Relaxed structures from a DFT study of a free-standing (010) film of 6 cation layers cut from antipolar orthorhombic (Pbca) ZrO2; indexed on a 10.1 × 5.3 × 5.1 Å cell, at +3% biaxial strain, bare

They can include metastable forms, forms that only their symmetry keeps from distorting, and reference structures, such as a clean host or a free molecule. Many lattices were held, and may come from another functional. Learned potentials proposed many of the starting structures, and made any amorphous part.

A bulk crystal (ZrO2), relaxed in r2SCAN+rVV10 with the lattice of the film's plane held:
{"group": "Pbca", "cell": {"a": 5.158, "b": 5.238, "c": 10.37}, "sites": [["O", "8c", 0.1312, 0.6141, 0.7869], ["O", "8c", 0.2407, 0.0013, 0.02], ["Zr", "8c", 0.0331, 0.2497, 0.3836]]}

A film (48 O and 24 Zr atoms), relaxed in r2SCAN+rVV10:
72
Lattice="5.2379 0 0 0 10.3705 0 0 0 29.5" pbc="T T F"
O 0.92 1.983 7.02
O 0.902 4.934 7.141
O 3.179 9.995 7.211
O 0.36 7.853 7.359
Zr 0.021 3.402 7.993
Zr 2.104 0.921 8.19
Zr 1.203 6.399 8.443
Zr 4.313 8.87 8.382
O 3.631 2.239 8.67
O 2.999 7.394 8.92
O 0.488 10.255 9.279
O 5.096 5.03 9.52
O 0.946 2.485 9.658
O 2.393 5.076 9.757
O 3.058 10.263 9.872
O 0.267 7.636 10.028
Zr 4.484 1.316 10.434
Zr 3.791 6.29 10.653
Zr 1.476 9.166 11.019
Zr 1.169 4.103 11.088
O 4.469 3.02 11.543
O 3.133 8.048 11.572
O 0.114 0.197 11.937
O 2.555 5.387 12.225
O 5.157 5.411 12.188
O 2.624 0.06 12.405
O 1.929 2.889 12.626
O 0.568 8.117 12.695
Zr 3.823 3.94 13.305
Zr 3.955 9.101 13.282
Zr 1.248 6.404 13.625
Zr 1.364 1.141 13.652
O 4.628 2.219 14.166
O 3.131 7.425 14.172
O 0.05 10.136 14.638
O 5.162 4.966 14.665
O 2.543 4.966 14.835
O 2.669 10.136 14.862
O 2.009 2.219 15.334
O 0.512 7.425 15.328
Zr 3.983 1.14 15.848
Zr 3.868 6.404 15.875
Zr 1.204 3.94 16.196
Zr 1.336 9.1 16.218
O 3.187 8.117 16.805
O 4.548 2.889 16.874
O 0.006 0.06 17.095
O 2.538 5.411 17.313
O 5.175 5.387 17.276
O 2.734 0.197 17.563
O 0.514 8.048 17.928
O 1.851 3.02 17.957
Zr 3.788 4.103 18.412
Zr 4.095 9.166 18.481
Zr 1.173 6.29 18.847
Zr 1.865 1.316 19.066
O 2.887 7.636 19.472
O 0.439 10.263 19.628
O 5.013 5.076 19.743
O 3.566 2.485 19.842
O 2.477 5.03 19.98
O 3.107 10.255 20.221
O 0.38 7.394 20.58
O 1.013 2.239 20.83
Zr 3.822 6.399 21.057
Zr 1.694 8.87 21.118
Zr 4.723 0.921 21.309
Zr 2.64 3.402 21.507
O 2.98 7.854 22.141
O 0.561 9.996 22.289
O 3.52 4.935 22.36
O 3.539 1.983 22.48

A film (48 O and 24 Zr atoms), relaxed in r2SCAN+rVV10:
72
Lattice="5.2379 0 0 0 10.3705 0 0 0 29.2" pbc="T T F"
O 1.71 7.177 7.002
O 1.713 10.126 7.132
O 4.681 4.824 7.182
O 2.256 2.684 7.348
Zr 2.603 8.596 7.984
Zr 0.522 6.114 8.168
Zr 1.416 1.226 8.428
Zr 3.553 3.703 8.363
O 4.233 7.429 8.661
O 4.859 2.227 8.911
O 2.137 5.086 9.272
O 2.762 10.232 9.501
O 1.68 7.677 9.642
O 0.223 10.279 9.741
O 4.797 5.069 9.829
O 2.351 2.465 10.021
Zr 3.394 6.509 10.426
Zr 4.057 1.116 10.64
Zr 1.142 3.997 10.996
Zr 1.443 9.304 11.07
O 3.392 8.232 11.505
O 4.723 2.882 11.567
O 2.521 5.383 11.941
O 0.044 0.208 12.209
O 2.679 0.252 12.165
O 5.226 5.301 12.323
O 0.692 8.084 12.594
O 2.026 2.971 12.705
Zr 3.91 3.949 13.244
Zr 4.008 9.129 13.284
Zr 1.331 1.252 13.607
Zr 1.265 6.344 13.607
O 4.663 2.24 14.147
O 3.24 7.375 14.078
O 2.642 10.154 14.632
O 5.197 4.942 14.744
O 2.585 4.971 14.739
O 0.022 10.16 14.818
O 2.038 2.229 15.332
O 0.575 7.425 15.261
Zr 3.926 1.191 15.845
Zr 3.922 6.363 15.817
Zr 1.261 3.971 16.195
Zr 1.344 9.166 16.19
O 3.236 8.126 16.719
O 4.626 2.932 16.765
O 0.02 0.23 17.312
O 2.636 0.204 17.268
O 2.581 5.395 17.265
O 5.198 5.413 17.305
O 2.009 2.957 17.925
O 0.603 8.143 17.881
Zr 3.834 3.976 18.392
Zr 4.013 9.147 18.369
Zr 1.327 1.165 18.836
Zr 1.274 6.335 18.829
O 4.883 2.436 19.499
O 2.952 7.634 19.463
O 2.735 10.182 19.64
O 5.136 4.97 19.664
O 2.526 5.012 20.04
O 0.111 10.184 20.077
O 2.217 2.189 20.512
O 0.38 7.375 20.467
Zr 1.888 8.78 21.021
Zr 3.844 1.028 21.132
Zr 0.709 3.576 21.062
Zr 4.005 6.219 21.123
O 5.038 2.21 22.139
O 2.781 7.391 22.099
O 5.09 4.995 22.198
O 2.747 10.164 22.184

A film (48 O and 24 Zr atoms), relaxed in r2SCAN+rVV10:
72
Lattice="5.2379 0 0 0 10.3705 0 0 0 28.9" pbc="T T F"
O 2.492 4.989 6.982
O 0.144 10.175 6.982
O 2.448 2.212 7.052
O 0.19 7.398 7.053
Zr 1.239 1.034 8.04
Zr 1.399 6.219 8.041
Zr 3.351 3.588 8.132
Zr 4.524 8.774 8.132
O 4.856 2.19 8.68
O 3.02 7.374 8.681
O 5.141 5.004 9.103
O 2.736 10.189 9.1
O 2.516 4.988 9.524
O 0.123 10.174 9.525
O 2.288 2.442 9.69
O 0.35 7.627 9.69
Zr 3.957 1.152 10.337
Zr 3.918 6.338 10.338
Zr 1.233 3.966 10.792
Zr 1.403 9.151 10.794
O 4.647 2.952 11.268
O 3.228 8.138 11.268
O 0.019 0.193 11.902
O 2.64 0.225 11.862
O 2.617 5.379 11.901
O 5.234 5.41 11.863
O 2.007 2.932 12.435
O 0.63 8.117 12.435
Zr 3.915 3.966 12.977
Zr 3.958 9.152 12.977
Zr 1.297 1.191 13.334
Zr 1.338 6.376 13.334
O 4.631 2.202 13.852
O 3.243 7.388 13.852
O 0.018 4.951 14.354
O 2.616 10.137 14.354
O 2.637 4.951 14.546
O 5.235 10.136 14.547
O 2.012 2.203 15.048
O 0.624 7.387 15.049
Zr 3.915 1.19 15.567
Zr 3.955 6.376 15.567
Zr 1.295 3.967 15.923
Zr 1.338 9.152 15.923
O 4.623 2.932 16.465
O 3.247 8.117 16.465
O 0.019 0.225 17.038
O 2.636 0.193 16.998
O 2.612 5.41 17.037
O 5.233 5.379 16.999
O 2.025 2.952 17.632
O 0.606 8.138 17.632
Zr 3.849 3.966 18.107
Zr 4.019 9.151 18.108
Zr 1.334 1.153 18.563
Zr 1.295 6.337 18.563
O 4.902 2.442 19.21
O 2.964 7.628 19.211
O 5.129 4.989 19.376
O 2.737 10.175 19.375
O 2.516 5.004 19.798
O 0.112 10.189 19.8
O 2.232 2.19 20.221
O 0.395 7.375 20.218
Zr 0.726 3.589 20.769
Zr 1.899 8.774 20.767
Zr 3.852 1.034 20.86
Zr 4.011 6.22 20.859
O 5.061 2.213 21.848
O 2.801 7.397 21.847
O 5.106 4.991 21.918
O 2.759 10.174 21.918

A film (48 O and 24 Zr atoms), relaxed in r2SCAN+rVV10:
72
Lattice="5.2379 0 0 0 10.3705 0 0 0 28.6" pbc="T T F"
O 2.771 2.564 7.039
O 5.15 4.914 7.023
O 5.086 7.748 7.038
O 2.71 10.1 7.022
Zr 1.886 1.169 8.142
Zr 3.954 3.76 8.062
Zr 0.734 6.354 8.142
Zr 3.904 8.945 8.063
O 0.244 2.487 8.898
O 2.439 5.031 8.92
O 2.376 7.672 8.899
O 0.181 10.217 8.92
O 2.825 2.461 9.611
O 4.986 5.089 9.574
O 5.032 7.646 9.611
O 2.872 10.274 9.574
Zr 4.338 1.172 10.431
Zr 1.309 3.758 10.419
Zr 3.52 6.358 10.431
Zr 1.311 8.943 10.42
O 0.825 0.423 11.388
O 4.89 2.981 11.436
O 1.794 5.608 11.388
O 2.967 8.166 11.436
O 2.243 3.017 12.126
O 0.376 8.203 12.126
O 3.449 0.468 12.163
O 4.408 5.653 12.163
Zr 1.683 1.202 13.129
Zr 3.94 3.782 13.116
Zr 0.937 6.388 13.128
Zr 3.917 8.968 13.116
O 0.237 2.506 14.054
O 2.468 5.077 14.098
O 2.381 7.691 14.054
O 0.151 10.263 14.098
O 2.856 2.506 14.548
O 5.086 5.077 14.503
O 5 7.691 14.548
O 2.77 10.263 14.503
Zr 4.301 1.202 15.473
Zr 1.321 3.782 15.486
Zr 3.555 6.387 15.473
Zr 1.298 8.968 15.486
O 0.83 0.467 16.439
O 1.789 5.653 16.438
O 4.862 3.017 16.475
O 2.994 8.202 16.475
O 3.444 0.422 17.213
O 2.271 2.981 17.166
O 4.412 5.607 17.213
O 0.347 8.166 17.165
Zr 1.718 1.172 18.171
Zr 3.927 3.757 18.182
Zr 0.9 6.357 18.17
Zr 3.928 8.943 18.182
O 0.206 2.46 18.99
O 2.366 5.088 19.027
O 2.411 7.646 18.99
O 0.251 10.274 19.028
O 2.863 2.486 19.703
O 5.058 5.03 19.682
O 4.993 7.671 19.702
O 2.797 10.216 19.681
Zr 4.504 1.167 20.459
Zr 1.335 3.758 20.539
Zr 3.351 6.353 20.459
Zr 1.282 8.944 20.539
O 0.155 2.559 21.563
O 2.535 4.91 21.578
O 2.462 7.745 21.563
O 0.081 10.094 21.578
